Relaxed crystal structures

Rh5In4Al (C2/m), relaxed in r2SCAN+rVV10:
{"group": "C2/m", "cell": {"a": 13.793, "b": 4.372, "c": 5.48, "beta": 108.35}, "sites": [["Al", "2a", 0, 0, 0], ["In", "4i", 0.2, 0, 0.8024], ["In", "4i", 0.3994, 0, 0.5945], ["Rh", "2c", 0, 0, 0.5], ["Rh", "4i", 0.1935, 0, 0.2926], ["Rh", "4i", 0.4059, 0, 0.0939]]}

Pd3PtInAl (Pmn21), relaxed in r2SCAN+rVV10:
{"group": "Pmn2_1", "cell": {"a": 4.127, "b": 5.577, "c": 8.014}, "sites": [["Al", "2a", 0, 0.9367, 0.392], ["In", "2a", 0, 0.4463, 0.1008], ["Pd", "2a", 0, 0.8094, 0.7214], ["Pd", "2a", 0, 0.2961, 0.7805], ["Pt", "2a", 0, 0.9348, 0.0638], ["Pd", "2a", 0, 0.3883, 0.4287]]}

Pd7PtIn2Al2 (Pm), relaxed in r2SCAN+rVV10:
{"group": "Pm", "cell": {"a": 5.562, "b": 4.128, "c": 8.019, "beta": 89.98}, "sites": [["Al", "1a", 0.934, 0, 0.393], ["In", "1a", 0.4442, 0, 0.1043], ["Pd", "1a", 0.8086, 0, 0.7226], ["Pd", "1a", 0.2945, 0, 0.7837], ["Pt", "1a", 0.9333, 0, 0.0658], ["Pd", "1a", 0.3851, 0, 0.4323], ["Al", "1b", 0.0665, 0.5, 0.899], ["In", "1b", 0.551, 0.5, 0.6042], ["Pd", "1b", 0.1874, 0.5, 0.2277], ["Pd", "1b", 0.7016, 0.5, 0.2847], ["Pd", "1b", 0.064, 0.5, 0.5692], ["Pd", "1b", 0.6124, 0.5, 0.932]]}

Pd7PtIn2Al2 (Pm), relaxed in r2SCAN:
{"group": "Pm", "cell": {"a": 5.597, "b": 4.138, "c": 8.052, "beta": 89.98}, "sites": [["Al", "1a", 0.934, 0, 0.393], ["In", "1a", 0.4431, 0, 0.1059], ["Pd", "1a", 0.8066, 0, 0.7231], ["Pd", "1a", 0.2915, 0, 0.7858], ["Pt", "1a", 0.9316, 0, 0.0664], ["Pd", "1a", 0.3821, 0, 0.4337], ["Al", "1b", 0.0621, 0.5, 0.8997], ["In", "1b", 0.5476, 0.5, 0.6059], ["Pd", "1b", 0.1848, 0.5, 0.2283], ["Pd", "1b", 0.7, 0.5, 0.287], ["Pd", "1b", 0.0613, 0.5, 0.57], ["Pd", "1b", 0.6109, 0.5, 0.9334]]}

Pd4PtIn2Al (Pbam), relaxed in r2SCAN+rVV10:
{"group": "Pbam", "cell": {"a": 5.517, "b": 10.944, "c": 4.17}, "sites": [["Al", "2a", 0, 0, 0], ["In", "4h", 0.3258, 0.1443, 0.5], ["Pt", "2c", 0, 0.5, 0], ["Pd", "4g", 0.0601, 0.2357, 0], ["Pd", "4h", 0.3166, 0.3998, 0.5]]}

NiPd7In2Al2 (Pm), relaxed in r2SCAN+rVV10:
{"group": "Pm", "cell": {"a": 5.534, "b": 4.045, "c": 8.028, "beta": 89.31}, "sites": [["Al", "1a", 0.938, 0, 0.392], ["Al", "1a", 0.4417, 0, 0.1052], ["Pd", "1a", 0.8234, 0, 0.736], ["Pd", "1a", 0.3225, 0, 0.7793], ["Ni", "1a", 0.8932, 0, 0.0873], ["Pd", "1a", 0.3984, 0, 0.417], ["In", "1b", 0.0607, 0.5, 0.905], ["In", "1b", 0.5661, 0.5, 0.6043], ["Pd", "1b", 0.1987, 0.5, 0.2175], ["Pd", "1b", 0.7071, 0.5, 0.2776], ["Pd", "1b", 0.076, 0.5, 0.557], ["Pd", "1b", 0.5823, 0.5, 0.9487]]}

Pd7PtIn2Al2 (Pm), relaxed in r2SCAN+rVV10:
{"group": "Pm", "cell": {"a": 5.541, "b": 4.095, "c": 8.107, "beta": 93.07}, "sites": [["Al", "1a", 0.935, 0, 0.397], ["In", "1a", 0.4238, 0, 0.1008], ["Pd", "1a", 0.7955, 0, 0.7038], ["Pd", "1a", 0.3046, 0, 0.764], ["Pd", "1a", 0.8995, 0, 0.0798], ["Pt", "1a", 0.407, 0, 0.4371], ["In", "1b", 0.0609, 0.5, 0.8961], ["Al", "1b", 0.5515, 0.5, 0.5981], ["Pd", "1b", 0.1783, 0.5, 0.2347], ["Pd", "1b", 0.69, 0.5, 0.2924], ["Pd", "1b", 0.0769, 0.5, 0.5617], ["Pd", "1b", 0.5856, 0.5, 0.9159]]}

Pd7PtIn2Al2 (Pmm2), relaxed in r2SCAN+rVV10:
{"group": "Pmm2", "cell": {"a": 4.066, "b": 4.067, "c": 11.033}, "sites": [["Al", "1a", 0, 0, -0.0068], ["Al", "1d", 0.5, 0.5, 0], ["Pt", "1b", 0, 0.5, 0.1375], ["Pd", "1c", 0.5, 0, 0.1417], ["In", "1a", 0, 0, 0.3261], ["Pd", "1d", 0.5, 0.5, 0.3236], ["Pd", "1b", 0, 0.5, 0.4976], ["Pd", "1c", 0.5, 0, 0.4974], ["In", "1d", 0.5, 0.5, 0.669], ["Pd", "1a", 0, 0, 0.6706], ["Pd", "1b", 0, 0.5, 0.8522], ["Pd", "1c", 0.5, 0, 0.8538]]}

Pd3In (I4/mmm), relaxed in r2SCAN+rVV10:
{"group": "I4/mmm", "cell": {"a": 4.1, "c": 7.498}, "sites": [["In", "2a", 0, 0, 0], ["Pd", "2b", 0, 0, 0.5], ["Pd", "4d", 0, 0.5, 0.25]]}

PdPtAl2 (P4/mmm), relaxed in r2SCAN+rVV10:
{"group": "P4/mmm", "cell": {"a": 4.299, "c": 3.071}, "sites": [["Pd", "1a", 0, 0, 0], ["Pt", "1c", 0.5, 0.5, 0], ["Al", "2e", 0, 0.5, 0.5]]}
